Relaxed structures: R-3m NaLuS2(0001) on R-3m KLuS2(0001)

2 cells of NaLuS2(0001) on 2 of KLuS2(0001), with [11-20] along [11-20]; the film is strained by +1.6% and +1.6% in the plane and −1.1% along its normal. The learned potential PET-MAD placed the film on the substrate, for up to three pairs of terminations. DFT then relaxed up to 6 Å on each side of the interface, with the rest of the substrate held and the rest of the film rigid, and the same atoms of each slab alone.

The interface (6 K, 12 Lu, 6 Na and 24 S atoms), relaxed in r2SCAN+rVV10:
48
Lattice="-1.9641 3.4019 0 -5.8923 -3.4019 0 0 0 53.76" pbc="T T F"
K -3.948 -0.014 6.663
S -1.962 -1.132 8.533
S -5.898 -1.136 8.552
Lu -3.949 -2.278 10.014
Lu -1.952 1.14 9.989
S -3.921 0.005 11.465
S -0.009 -0.005 11.469
K -5.892 -1.134 13.596
K -1.964 -1.134 13.596
S -3.928 -2.268 15.771
S -1.964 1.134 15.771
Lu -3.928 0 17.222
Lu 0 0 17.222
S -5.892 -1.134 18.673
S -1.964 -1.134 18.673
K -3.928 -2.268 20.848
K -1.964 1.134 20.848
S -3.911 0.009 23.029
S -1.974 3.395 23.005
Lu -5.893 -1.136 24.443
Lu -3.919 2.271 24.479
S -5.922 1.115 25.882
S -1.926 1.154 25.938
K -3.93 -0.004 27.902
Na -1.963 3.394 27.904
S -5.933 -1.163 29.873
S -3.902 2.278 29.929
Lu -5.905 1.122 31.331
Lu -1.967 1.127 31.367
S -7.851 -0.002 32.811
S -3.949 -0.017 32.787
Na -5.897 -1.145 34.585
Na -3.933 2.257 34.585
S -5.898 1.122 36.365
S -1.97 1.122 36.365
Lu -3.932 -0.011 37.819
Lu -1.968 3.391 37.819
S -5.897 -1.146 39.271
S -3.933 2.256 39.271
Na -5.897 1.123 41.052
Na -1.969 1.123 41.052
S -3.917 -0.003 42.819
S -1.985 3.382 42.823
Lu -5.877 -1.133 44.257
Lu -3.954 2.243 44.302
S -5.902 1.122 45.723
S -1.959 1.129 45.771
Na -7.834 0.004 47.118

The strained slab of R-3m NaLuS2(0001) alone (6 Lu, 6 Na and 12 S atoms), relaxed in r2SCAN+rVV10:
24
Lattice="-1.9641 3.4019 0 -5.8923 -3.4019 0 0 0 32" pbc="T T F"
Na -1.991 3.376 6.693
S -5.898 -1.148 8.052
S -3.925 2.259 8.1
Lu -5.869 1.136 9.507
Lu -1.988 1.109 9.55
S -7.839 -0.001 10.978
S -3.948 -0.022 10.981
Na -5.893 -1.147 12.765
Na -3.929 2.255 12.765
S -5.894 1.12 14.546
S -1.965 1.12 14.546
Lu -3.928 -0.013 16
Lu -1.964 3.389 16
S -5.893 -1.147 17.452
S -3.929 2.254 17.452
Na -5.893 1.121 19.233
Na -1.965 1.121 19.233
S -3.913 -0.004 21
S -1.981 3.38 21.004
Lu -5.872 -1.134 22.438
Lu -3.949 2.241 22.483
S -5.898 1.12 23.904
S -1.955 1.127 23.951
Na -7.83 0.002 25.298
